Relaxed structures from a DFT study of Si2H6 adsorbed on bare Rh(111)

They can include metastable forms and reference structures, such as a clean host or a free molecule. Learned potentials proposed many of the starting structures, and made any amorphous part.

A slab (H6Rh64Si2), relaxed in r2SCAN+rVV10 with the first 32 atoms held:
72
Lattice="10.7142 0 0 -5.3571 9.2788 0 0 0 27" pbc="T T F"
Rh 0 1.546 5
Rh 2.679 1.546 5
Rh 5.357 1.546 5
Rh 8.036 1.546 5
Rh -1.339 3.866 5
Rh 1.339 3.866 5
Rh 4.018 3.866 5
Rh 6.696 3.866 5
Rh -2.679 6.186 5
Rh 0 6.186 5
Rh 2.679 6.186 5
Rh 5.357 6.186 5
Rh -4.018 8.506 5
Rh -1.339 8.506 5
Rh 1.339 8.506 5
Rh 4.018 8.506 5
Rh 1.339 0.773 7.187
Rh 4.018 0.773 7.187
Rh 6.696 0.773 7.187
Rh 9.375 0.773 7.187
Rh 0 3.093 7.187
Rh 2.679 3.093 7.187
Rh 5.357 3.093 7.187
Rh 8.036 3.093 7.187
Rh -1.339 5.413 7.187
Rh 1.339 5.413 7.187
Rh 4.018 5.413 7.187
Rh 6.696 5.413 7.187
Rh -2.679 7.732 7.187
Rh 0 7.732 7.187
Rh 2.679 7.732 7.187
Rh 5.357 7.732 7.187
Rh 2.688 0.007 9.338
Rh 5.358 -0.001 9.342
Rh 10.7 0.001 9.331
Rh -1.34 2.328 9.34
Rh 1.344 2.332 9.34
Rh 4.017 2.326 9.338
Rh 6.695 2.321 9.341
Rh -2.675 4.639 9.341
Rh 5.352 4.64 9.333
Rh -1.329 6.96 9.337
Rh 6.686 6.951 9.333
Rh 2.676 9.275 9.338
Rh 0.011 4.648 9.351
Rh 2.667 4.64 9.357
Rh 3.993 6.946 9.36
Rh 1.33 6.953 9.361
Rh -0.005 1.509 11.507
Rh 2.67 1.518 11.489
Rh 5.331 1.544 11.544
Rh 8.062 1.558 11.511
Rh -1.388 3.853 11.543
Rh 6.712 3.888 11.512
Rh -2.732 6.217 11.512
Rh 5.373 6.21 11.492
Rh -4.025 8.512 11.476
Rh -1.388 8.531 11.49
Rh 4.048 8.517 11.487
Rh 1.306 3.827 11.591
Rh 4.058 3.851 11.578
Rh -0.066 6.195 11.593
Rh 1.337 8.56 11.567
Rh 2.714 6.214 11.66
H 6.703 0.765 12.536
H -0.017 3.058 12.531
H 5.339 3.112 12.549
H -1.393 5.434 12.535
Si 2.71 4.535 13.245
Si 1.257 7.057 13.24
H 2.703 4.455 14.734
H 1.188 7.094 14.729

A slab (H6Rh64Si2), relaxed in r2SCAN+rVV10 with the first 32 atoms held:
72
Lattice="10.7142 0 0 -5.3571 9.2788 0 0 0 27" pbc="T T F"
Rh 0 1.55 5
Rh 2.68 1.55 5
Rh 5.36 1.55 5
Rh 8.04 1.55 5
Rh -1.34 3.87 5
Rh 1.34 3.87 5
Rh 4.02 3.87 5
Rh 6.7 3.87 5
Rh -2.68 6.19 5
Rh 0 6.19 5
Rh 2.68 6.19 5
Rh 5.36 6.19 5
Rh -4.02 8.51 5
Rh -1.34 8.51 5
Rh 1.34 8.51 5
Rh 4.02 8.51 5
Rh 1.34 0.77 7.19
Rh 4.02 0.77 7.19
Rh 6.7 0.77 7.19
Rh 9.38 0.77 7.19
Rh 0 3.09 7.19
Rh 2.68 3.09 7.19
Rh 5.36 3.09 7.19
Rh 8.04 3.09 7.19
Rh -1.34 5.41 7.19
Rh 1.34 5.41 7.19
Rh 4.02 5.41 7.19
Rh 6.7 5.41 7.19
Rh -2.68 7.73 7.19
Rh 0 7.73 7.19
Rh 2.68 7.73 7.19
Rh 5.36 7.73 7.19
Rh 2.676 0.003 9.325
Rh 4.007 2.328 9.342
Rh 6.703 2.318 9.34
Rh -2.677 4.638 9.328
Rh 5.351 4.638 9.325
Rh -4.014 6.952 9.341
Rh -1.34 6.955 9.329
Rh 4.021 6.962 9.335
Rh 0.006 9.27 9.339
Rh 2.678 9.277 9.339
Rh 5.354 9.267 9.322
Rh -1.327 2.328 9.352
Rh 1.329 2.328 9.358
Rh -0.001 4.638 9.38
Rh 2.665 4.643 9.363
Rh 1.341 6.941 9.356
Rh 0.015 1.474 11.541
Rh 2.711 1.504 11.518
Rh 5.359 1.548 11.489
Rh 8.016 1.516 11.524
Rh 4.07 3.849 11.513
Rh 6.657 3.889 11.501
Rh -2.693 6.197 11.492
Rh 5.389 6.184 11.515
Rh -4.012 8.505 11.476
Rh -1.38 8.53 11.502
Rh 4.019 8.531 11.505
Rh 1.342 8.554 11.519
Rh -1.389 3.893 11.635
Rh -0.048 6.218 11.628
Rh 2.724 6.206 11.6
Rh 1.354 3.849 11.756
H 2.756 3.045 12.535
H 7.969 3.156 12.525
H 4.037 6.955 12.532
H -0.088 7.763 12.522
Si -0.133 2.918 13.265
Si 1.362 5.568 13.284
H -0.225 2.868 14.751
H 1.358 5.671 14.771

A slab (H6Rh64Si2), relaxed in rev-vdW-DF2 with the first 32 atoms held:
72
Lattice="10.7806 0 0 -5.3903 9.3363 0 0 0 27.1674" pbc="T T F"
Rh 0 1.556 5.031
Rh 2.696 1.556 5.031
Rh 5.39 1.556 5.031
Rh 8.086 1.556 5.031
Rh -1.347 3.89 5.031
Rh 1.347 3.89 5.031
Rh 4.043 3.89 5.031
Rh 6.737 3.89 5.031
Rh -2.696 6.224 5.031
Rh 0 6.224 5.031
Rh 2.696 6.224 5.031
Rh 5.39 6.224 5.031
Rh -4.043 8.559 5.031
Rh -1.347 8.559 5.031
Rh 1.347 8.559 5.031
Rh 4.043 8.559 5.031
Rh 1.347 0.778 7.232
Rh 4.043 0.778 7.232
Rh 6.737 0.778 7.232
Rh 9.433 0.778 7.232
Rh 0 3.112 7.232
Rh 2.696 3.112 7.232
Rh 5.39 3.112 7.232
Rh 8.086 3.112 7.232
Rh -1.347 5.447 7.232
Rh 1.347 5.447 7.232
Rh 4.043 5.447 7.232
Rh 6.738 5.447 7.232
Rh -2.696 7.78 7.232
Rh 0 7.78 7.232
Rh 2.696 7.78 7.232
Rh 5.39 7.78 7.232
Rh 2.701 0.006 9.395
Rh 5.389 0 9.403
Rh 10.767 0.001 9.391
Rh -1.35 2.342 9.401
Rh 1.351 2.345 9.402
Rh 4.041 2.339 9.399
Rh 6.735 2.336 9.402
Rh -2.694 4.668 9.401
Rh 0.01 4.677 9.412
Rh 2.684 4.67 9.415
Rh 5.384 4.67 9.394
Rh -1.339 7.003 9.399
Rh 1.339 6.997 9.419
Rh 4.018 6.99 9.42
Rh 6.728 6.996 9.392
Rh 2.693 9.333 9.398
Rh -4.05 8.564 11.55
Rh -0.005 1.52 11.58
Rh 2.687 1.527 11.564
Rh 5.364 1.553 11.616
Rh 8.112 1.567 11.583
Rh -1.395 3.877 11.614
Rh 4.084 3.874 11.64
Rh 6.753 3.912 11.585
Rh 5.406 6.249 11.567
Rh -2.747 6.254 11.584
Rh -1.396 8.584 11.564
Rh 1.345 8.613 11.631
Rh 4.073 8.569 11.562
Rh 1.315 3.85 11.659
Rh -0.067 6.234 11.661
Rh 2.731 6.252 11.729
H 6.747 0.77 12.616
H -0.017 3.075 12.612
H 5.374 3.134 12.629
H -1.402 5.469 12.616
Si 2.731 4.557 13.324
Si 1.263 7.106 13.321
H 2.735 4.48 14.824
H 1.204 7.15 14.82

A slab (H6Rh64Si2), relaxed in vdW-DF2 with the first 32 atoms held:
72
Lattice="11.1738 0 0 -5.5869 9.6768 0 0 0 28.1583" pbc="T T F"
Rh 0 1.612 5.215
Rh 2.794 1.612 5.215
Rh 5.587 1.612 5.215
Rh 8.381 1.612 5.215
Rh -1.396 4.032 5.215
Rh 1.396 4.032 5.215
Rh 4.19 4.032 5.215
Rh 6.983 4.032 5.215
Rh -2.794 6.451 5.215
Rh 0 6.451 5.215
Rh 2.794 6.451 5.215
Rh 5.587 6.451 5.215
Rh -4.19 8.871 5.215
Rh -1.396 8.871 5.215
Rh 1.396 8.871 5.215
Rh 4.19 8.871 5.215
Rh 1.396 0.806 7.495
Rh 4.19 0.806 7.495
Rh 6.983 0.806 7.495
Rh 9.777 0.806 7.495
Rh 0 3.226 7.495
Rh 2.794 3.226 7.495
Rh 5.587 3.226 7.495
Rh 8.381 3.226 7.495
Rh -1.396 5.645 7.495
Rh 1.396 5.645 7.495
Rh 4.19 5.645 7.495
Rh 6.983 5.645 7.495
Rh -2.794 8.064 7.495
Rh 0 8.064 7.495
Rh 2.794 8.064 7.495
Rh 5.587 8.064 7.495
Rh 2.797 0.006 9.729
Rh 5.587 0 9.743
Rh 11.157 0.001 9.727
Rh -1.4 2.43 9.741
Rh 1.399 2.433 9.738
Rh 4.187 2.427 9.736
Rh 6.979 2.421 9.739
Rh -2.791 4.839 9.743
Rh 5.577 4.841 9.731
Rh 6.971 7.25 9.73
Rh -1.387 7.258 9.735
Rh 2.789 9.671 9.735
Rh 0.012 4.849 9.752
Rh 2.779 4.841 9.763
Rh 4.156 7.24 9.766
Rh 1.387 7.251 9.767
Rh -0.005 1.566 12.003
Rh 2.783 1.576 11.974
Rh 5.547 1.601 12.049
Rh 8.414 1.623 12.005
Rh -1.451 4.016 12.046
Rh 7.001 4.059 12.007
Rh -2.855 6.486 12.011
Rh 5.6 6.479 11.983
Rh -4.201 8.876 11.966
Rh -1.457 8.898 11.975
Rh 4.222 8.878 11.977
Rh 1.368 3.984 12.106
Rh 4.235 4.012 12.092
Rh -0.074 6.47 12.11
Rh 1.392 8.93 12.078
Rh 2.824 6.477 12.228
H 6.995 0.823 13.003
H -0.033 3.174 13
H 5.588 3.249 13.021
H -1.473 5.666 13.008
Si 2.832 4.693 13.778
Si 1.286 7.383 13.774
H 2.813 4.608 15.268
H 1.212 7.413 15.264

A slab (H6Rh64Si2), relaxed in RPBE with the first 32 atoms held:
72
Lattice="10.8985 0 0 -5.4492 9.4384 0 0 0 27.4644" pbc="T T F"
Rh 0 1.573 5.086
Rh 2.725 1.573 5.086
Rh 5.449 1.573 5.086
Rh 8.174 1.573 5.086
Rh -1.362 3.933 5.086
Rh 1.362 3.933 5.086
Rh 4.087 3.933 5.086
Rh 6.811 3.933 5.086
Rh -2.725 6.292 5.086
Rh 0 6.292 5.086
Rh 2.725 6.292 5.086
Rh 5.449 6.292 5.086
Rh -4.087 8.652 5.086
Rh -1.362 8.652 5.086
Rh 1.362 8.652 5.086
Rh 4.087 8.652 5.086
Rh 1.362 0.786 7.311
Rh 4.087 0.786 7.311
Rh 6.811 0.786 7.311
Rh 9.536 0.786 7.311
Rh 0 3.146 7.311
Rh 2.725 3.146 7.311
Rh 5.449 3.146 7.311
Rh 8.174 3.146 7.311
Rh -1.362 5.506 7.311
Rh 1.362 5.506 7.311
Rh 4.087 5.506 7.311
Rh 6.811 5.506 7.311
Rh -2.725 7.865 7.311
Rh 0 7.865 7.311
Rh 2.725 7.865 7.311
Rh 5.449 7.865 7.311
Rh 2.732 0.007 9.496
Rh 5.448 0 9.502
Rh 10.884 0.001 9.49
Rh -1.366 2.368 9.5
Rh 1.366 2.371 9.501
Rh 4.084 2.365 9.498
Rh 6.808 2.361 9.499
Rh -2.724 4.719 9.501
Rh 0.011 4.729 9.512
Rh 2.712 4.721 9.514
Rh 5.442 4.721 9.493
Rh -1.353 7.08 9.498
Rh 1.353 7.074 9.518
Rh 4.061 7.066 9.521
Rh 6.8 7.072 9.492
Rh 2.721 9.434 9.498
Rh -0.008 1.54 11.702
Rh 2.715 1.542 11.684
Rh 5.424 1.571 11.745
Rh 8.197 1.583 11.706
Rh -1.411 3.92 11.741
Rh 6.823 3.954 11.708
Rh -2.775 6.32 11.707
Rh 5.467 6.318 11.687
Rh -4.095 8.658 11.668
Rh -1.413 8.678 11.684
Rh 4.119 8.664 11.682
Rh 1.328 3.889 11.797
Rh 4.128 3.915 11.778
Rh -0.071 6.303 11.799
Rh 1.358 8.709 11.767
Rh 2.76 6.32 11.861
H 6.817 0.78 12.727
H -0.03 3.105 12.72
H 5.43 3.167 12.74
H -1.427 5.522 12.724
Si 2.756 4.619 13.458
Si 1.285 7.175 13.453
H 2.761 4.538 14.96
H 1.22 7.223 14.956
